Relaxed crystal structures

Er3SiSe2 (Immm), relaxed in r2SCAN:
{"group": "Immm", "cell": {"a": 4.052, "b": 5.692, "c": 12.211}, "sites": [["Er", "2a", 0, 0, 0], ["Er", "4i", 0, 0, 0.3436], ["Si", "2d", 0.5, 0, 0.5], ["Se", "4j", 0.5, 0, 0.1694]]}

Zr3Si4Se (Pmmn), relaxed in r2SCAN:
{"group": "Pmmn", "origin": 1, "cell": {"a": 3.693, "b": 3.675, "c": 20.864}, "sites": [["Zr", "2a", 0, 0, 0.0507], ["Zr", "2b", 0, 0.5, 0.1963], ["Zr", "2b", 0, 0.5, 0.5979], ["Si", "2a", 0, 0, 0.9174], ["Si", "2b", 0, 0.5, 0.8434], ["Si", "2a", 0, 0, 0.2992], ["Si", "2a", 0, 0, 0.7007], ["Se", "2b", 0, 0.5, 0.4499]]}

Zr3Si4Se (I-4m2), relaxed in r2SCAN:
{"group": "I-4m2", "cell": {"a": 3.683, "c": 41.703}, "sites": [["Zr", "4f", 0, 0.5, 0.0253], ["Zr", "4e", 0, 0, 0.0984], ["Zr", "4e", 0, 0, 0.2987], ["Si", "4f", 0, 0.5, 0.9585], ["Si", "4e", 0, 0, 0.4217], ["Si", "4f", 0, 0.5, 0.1497], ["Si", "4f", 0, 0.5, 0.8501], ["Se", "4e", 0, 0, 0.2252]]}

Hf3Si4Se (I-4m2), relaxed in r2SCAN:
{"group": "I-4m2", "cell": {"a": 3.649, "c": 41.111}, "sites": [["Hf", "4f", 0, 0.5, 0.0251], ["Hf", "4e", 0, 0, 0.0981], ["Hf", "4e", 0, 0, 0.2992], ["Si", "4f", 0, 0.5, 0.9588], ["Si", "4e", 0, 0, 0.4213], ["Si", "4f", 0, 0.5, 0.1493], ["Si", "4f", 0, 0.5, 0.8505], ["Se", "4e", 0, 0, 0.2253]]}

HfZr2Si4Se (I-4m2), relaxed in r2SCAN:
{"group": "I-4m2", "cell": {"a": 3.676, "c": 41.442}, "sites": [["Zr", "4f", 0, 0.5, 0.0255], ["Zr", "4e", 0, 0, 0.0992], ["Hf", "4e", 0, 0, 0.2981], ["Si", "4f", 0, 0.5, 0.9582], ["Si", "4e", 0, 0, 0.4212], ["Si", "4f", 0, 0.5, 0.1509], ["Si", "4f", 0, 0.5, 0.849], ["Se", "4e", 0, 0, 0.2258]]}

Hf4Si5Se (Cmcm), relaxed in r2SCAN:
{"group": "Cmcm", "cell": {"a": 3.657, "b": 50.951, "c": 3.665}, "sites": [["Hf", "4c", 0, 0.0285, 0.25], ["Hf", "4c", 0, 0.4314, 0.25], ["Hf", "4c", 0, 0.8724, 0.25], ["Hf", "4c", 0, 0.7104, 0.25], ["Si", "4c", 0, 0.485, 0.25], ["Si", "4c", 0, 0.0817, 0.25], ["Si", "4c", 0, 0.6119, 0.25], ["Si", "4c", 0, 0.169, 0.25], ["Si", "4c", 0, 0.3311, 0.25], ["Se", "4c", 0, 0.7699, 0.25]]}

HfZr3Si5Se (Cmcm), relaxed in r2SCAN:
{"group": "Cmcm", "cell": {"a": 3.68, "b": 51.587, "c": 3.693}, "sites": [["Hf", "4c", 0, 0.0281, 0.25], ["Zr", "4c", 0, 0.4319, 0.25], ["Zr", "4c", 0, 0.8727, 0.25], ["Zr", "4c", 0, 0.7106, 0.25], ["Si", "4c", 0, 0.4852, 0.25], ["Si", "4c", 0, 0.0813, 0.25], ["Si", "4c", 0, 0.6111, 0.25], ["Si", "4c", 0, 0.169, 0.25], ["Si", "4c", 0, 0.3312, 0.25], ["Se", "4c", 0, 0.7702, 0.25]]}

Zr4Si5Se (Cmcm), relaxed in r2SCAN:
{"group": "Cmcm", "cell": {"a": 3.693, "b": 51.706, "c": 3.703}, "sites": [["Zr", "4c", 0, 0.0285, 0.25], ["Zr", "4c", 0, 0.4311, 0.25], ["Zr", "4c", 0, 0.872, 0.25], ["Zr", "4c", 0, 0.7109, 0.25], ["Si", "4c", 0, 0.4851, 0.25], ["Si", "4c", 0, 0.0821, 0.25], ["Si", "4c", 0, 0.6118, 0.25], ["Si", "4c", 0, 0.1694, 0.25], ["Si", "4c", 0, 0.3307, 0.25], ["Se", "4c", 0, 0.77, 0.25]]}
